Relaxed structures from a DFT study of HBr adsorbed on bare GaN(10-10)

They can include metastable forms and reference structures, such as a clean host or a free molecule. Learned potentials proposed many of the starting structures, and made any amorphous part.

A slab (BrGa48HN48), relaxed in r2SCAN+rVV10 with the first 48 atoms held:
98
Lattice="10.8451 0 0 -4.9375 9.0948 0 0 0 26" pbc="T T F"
N 8.517 0.959 5
N 0.464 2.475 5
N 3.256 3.991 5
N 6.048 5.507 5
N -2.005 7.022 5
N 0.787 8.538 5
Ga 1.319 0.9 5.248
Ga 4.111 2.416 5.248
Ga 6.903 3.932 5.249
Ga -1.15 5.448 5.248
Ga 1.642 6.963 5.248
Ga 4.434 8.479 5.248
Ga 6.825 0.746 5.797
Ga -1.228 2.262 5.797
Ga 1.564 3.777 5.797
Ga 4.356 5.293 5.797
Ga -3.697 6.809 5.797
Ga -0.904 8.325 5.797
N 3.105 0.939 5.881
N 5.897 2.455 5.882
N -2.155 3.97 5.882
N 0.637 5.486 5.881
N 3.429 7.002 5.881
N -4.624 8.518 5.881
N 7.118 0.207 7.729
N -0.935 1.723 7.729
N 1.857 3.238 7.729
N 4.649 4.754 7.729
N -3.404 6.27 7.729
N -0.612 7.786 7.729
Ga -0.011 0.02 7.779
Ga 2.781 1.536 7.779
Ga 5.574 3.052 7.779
Ga -2.48 4.567 7.779
Ga 0.313 6.083 7.779
Ga 3.105 7.599 7.779
N 1.699 0.199 8.649
Ga 8.215 1.515 8.622
N 4.491 1.715 8.649
Ga 0.163 3.03 8.622
N 7.283 3.232 8.65
Ga 2.955 4.546 8.622
N -0.769 4.747 8.649
Ga 5.747 6.062 8.622
N 2.023 6.262 8.649
Ga -2.306 7.577 8.622
N 4.815 7.778 8.649
Ga 0.486 9.093 8.622
Ga 1.399 0.752 10.506
N 8.511 0.953 10.48
Ga 4.195 2.271 10.507
N 0.465 2.474 10.48
Ga 6.978 3.796 10.507
N 3.265 3.993 10.48
Ga -1.079 5.318 10.495
N 6.06 5.513 10.484
Ga 1.716 6.826 10.506
N -2.005 7.022 10.474
Ga 4.51 8.33 10.507
N 0.776 8.532 10.484
Ga 9.596 2.285 11.332
Ga 1.556 3.808 11.333
Ga 6.797 0.771 11.351
N 3.094 0.969 11.384
N 5.89 2.484 11.402
N -2.155 4 11.409
Ga 4.351 5.331 11.351
N 0.612 5.502 11.409
Ga -3.697 6.856 11.383
N 3.408 7.024 11.402
Ga -0.943 8.351 11.383
N 6.201 8.544 11.384
N 7.124 0.175 13.249
N 9.911 1.684 13.23
N 1.889 3.217 13.23
N 4.672 4.731 13.249
N -3.376 6.273 13.246
N -0.629 7.763 13.246
Ga 2.805 1.472 13.315
Ga 5.587 3.017 13.339
Ga 8.316 4.551 13.282
Ga 0.354 6.116 13.281
Ga 3.127 7.569 13.339
Ga -4.907 9.06 13.315
Ga 5.33 0.123 13.891
Ga 8.125 1.649 13.872
Ga 0.145 3.063 13.853
Ga 2.891 4.695 13.872
Ga 5.693 6.208 13.891
N 1.686 0.224 14.106
N 4.492 1.712 14.118
N 7.291 3.234 14.133
N -0.745 4.701 14.105
N 2.016 6.258 14.133
N 4.817 7.776 14.118
Ga -2.367 7.69 14.2
H -0.9 4.988 15.077
Br -1.929 6.881 16.378

A slab (BrGa48HN48), relaxed in r2SCAN+rVV10 with the first 48 atoms held:
98
Lattice="10.8451 0 0 -4.9375 9.0948 0 0 0 26" pbc="T T F"
N 8.517 0.959 5
N 0.464 2.475 5
N 3.256 3.991 5
N 6.048 5.507 5
N -2.005 7.022 5
N 0.787 8.538 5
Ga 1.319 0.9 5.248
Ga 4.111 2.416 5.248
Ga 6.903 3.932 5.249
Ga -1.15 5.448 5.248
Ga 1.642 6.963 5.248
Ga 4.434 8.479 5.248
Ga 6.825 0.746 5.797
Ga -1.228 2.262 5.797
Ga 1.564 3.777 5.797
Ga 4.356 5.293 5.797
Ga -3.697 6.809 5.797
Ga -0.904 8.325 5.797
N 3.105 0.939 5.881
N 5.897 2.455 5.882
N -2.155 3.97 5.882
N 0.637 5.486 5.881
N 3.429 7.002 5.881
N -4.624 8.518 5.881
N 7.118 0.207 7.729
N -0.935 1.723 7.729
N 1.857 3.238 7.729
N 4.649 4.754 7.729
N -3.404 6.27 7.729
N -0.612 7.786 7.729
Ga -0.011 0.02 7.779
Ga 2.781 1.536 7.779
Ga 5.574 3.052 7.779
Ga -2.48 4.567 7.779
Ga 0.313 6.083 7.779
Ga 3.105 7.599 7.779
N 1.699 0.199 8.649
Ga 8.215 1.515 8.622
N 4.491 1.715 8.649
Ga 0.163 3.03 8.622
N 7.283 3.232 8.65
Ga 2.955 4.546 8.622
N -0.769 4.747 8.649
Ga 5.747 6.062 8.622
N 2.023 6.262 8.649
Ga -2.306 7.577 8.622
N 4.815 7.778 8.649
Ga 0.486 9.093 8.622
Ga 1.397 0.753 10.505
N 8.51 0.959 10.482
Ga 4.186 2.278 10.493
N 0.465 2.469 10.482
Ga 6.983 3.787 10.505
N 3.256 3.991 10.481
Ga -1.079 5.308 10.508
N 6.053 5.503 10.482
Ga 1.719 6.822 10.508
N -2.001 7.028 10.482
Ga 4.513 8.344 10.508
N 0.789 8.534 10.472
Ga 1.537 3.818 11.34
Ga 4.337 5.338 11.34
Ga 6.8 0.755 11.375
N 3.106 0.965 11.395
Ga 9.594 2.29 11.352
N 5.875 2.469 11.395
N 8.672 3.994 11.402
N 0.616 5.514 11.394
Ga -3.708 6.844 11.353
N 3.417 7.035 11.394
Ga -0.898 8.351 11.375
N -4.635 8.546 11.402
N 7.106 0.19 13.24
N 1.873 3.203 13.238
N 4.67 4.722 13.238
N -0.591 7.786 13.24
Ga 2.761 1.481 13.263
N 9.921 1.695 13.251
Ga 5.63 3.039 13.263
Ga 8.381 4.534 13.34
Ga 0.314 6.066 13.331
N -3.387 6.245 13.251
Ga 3.118 7.588 13.331
Ga -4.929 9.084 13.34
Ga 2.873 4.697 13.838
Ga 8.131 1.638 13.89
Ga 0.082 3.174 13.875
Ga 5.67 6.208 13.875
Ga -2.364 7.715 13.89
N 1.708 0.2 14.131
N 4.497 1.704 14.088
N 7.278 3.224 14.131
N -0.77 4.747 14.123
N 2.025 6.258 14.08
N 4.814 7.779 14.122
Ga 0.49 9.085 14.187
H 4.362 1.948 15.07
Br 0.714 8.676 16.455

A slab (BrGa48HN48), relaxed in r2SCAN+rVV10 with the first 48 atoms held:
98
Lattice="10.8451 0 0 -4.9375 9.0948 0 0 0 26" pbc="T T F"
N 8.517 0.959 5
N 0.464 2.475 5
N 3.256 3.991 5
N 6.048 5.507 5
N -2.005 7.022 5
N 0.787 8.538 5
Ga 1.319 0.9 5.248
Ga 4.111 2.416 5.248
Ga 6.903 3.932 5.249
Ga -1.15 5.448 5.248
Ga 1.642 6.963 5.248
Ga 4.434 8.479 5.248
Ga 6.825 0.746 5.797
Ga -1.228 2.262 5.797
Ga 1.564 3.777 5.797
Ga 4.356 5.293 5.797
Ga -3.697 6.809 5.797
Ga -0.904 8.325 5.797
N 3.105 0.939 5.881
N 5.897 2.455 5.882
N -2.155 3.97 5.882
N 0.637 5.486 5.881
N 3.429 7.002 5.881
N -4.624 8.518 5.881
N 7.118 0.207 7.729
N -0.935 1.723 7.729
N 1.857 3.238 7.729
N 4.649 4.754 7.729
N -3.404 6.27 7.729
N -0.612 7.786 7.729
Ga -0.011 0.02 7.779
Ga 2.781 1.536 7.779
Ga 5.574 3.052 7.779
Ga -2.48 4.567 7.779
Ga 0.313 6.083 7.779
Ga 3.105 7.599 7.779
N 1.699 0.199 8.649
Ga 8.215 1.515 8.622
N 4.491 1.715 8.649
Ga 0.163 3.03 8.622
N 7.283 3.232 8.65
Ga 2.955 4.546 8.622
N -0.769 4.747 8.649
Ga 5.747 6.062 8.622
N 2.023 6.262 8.649
Ga -2.306 7.577 8.622
N 4.815 7.778 8.649
Ga 0.486 9.093 8.622
Ga 1.397 0.756 10.508
N 8.518 0.956 10.48
Ga 4.189 2.271 10.51
N 0.465 2.472 10.48
Ga 6.98 3.791 10.509
N 3.258 3.988 10.48
Ga -1.074 5.307 10.505
N 6.051 5.507 10.479
Ga 1.719 6.822 10.508
N -2.003 7.02 10.476
Ga 4.514 8.335 10.509
N 0.786 8.536 10.479
Ga 6.806 0.778 11.344
Ga -1.244 2.292 11.346
Ga 1.548 3.808 11.346
Ga 4.34 5.327 11.344
N 3.089 0.966 11.402
N 5.884 2.481 11.402
N -2.167 3.995 11.401
N 0.621 5.509 11.401
Ga -3.709 6.845 11.354
N 3.414 7.028 11.403
Ga -0.929 8.356 11.353
N -4.638 8.546 11.402
N 7.132 0.183 13.243
N -0.919 1.7 13.246
N 1.867 3.213 13.246
N 4.661 4.729 13.243
N -3.389 6.25 13.229
N -0.604 7.764 13.23
Ga 2.79 1.494 13.336
Ga 5.588 3.021 13.335
Ga 8.374 4.542 13.321
Ga 0.328 6.062 13.322
Ga 3.123 7.571 13.335
Ga -4.918 9.084 13.336
Ga 5.34 0.141 13.864
Ga 8.136 1.662 13.868
Ga 0.081 3.18 13.871
Ga 2.874 4.694 13.867
Ga 5.673 6.209 13.863
Ga -2.372 7.698 13.963
N 4.487 1.716 14.132
N 7.283 3.237 14.134
N -0.776 4.758 14.145
N 2.017 6.267 14.133
N 4.817 7.781 14.133
N 1.699 0.2 14.154
Br -1.76 6.586 16.36
H -2.357 7.665 17.095
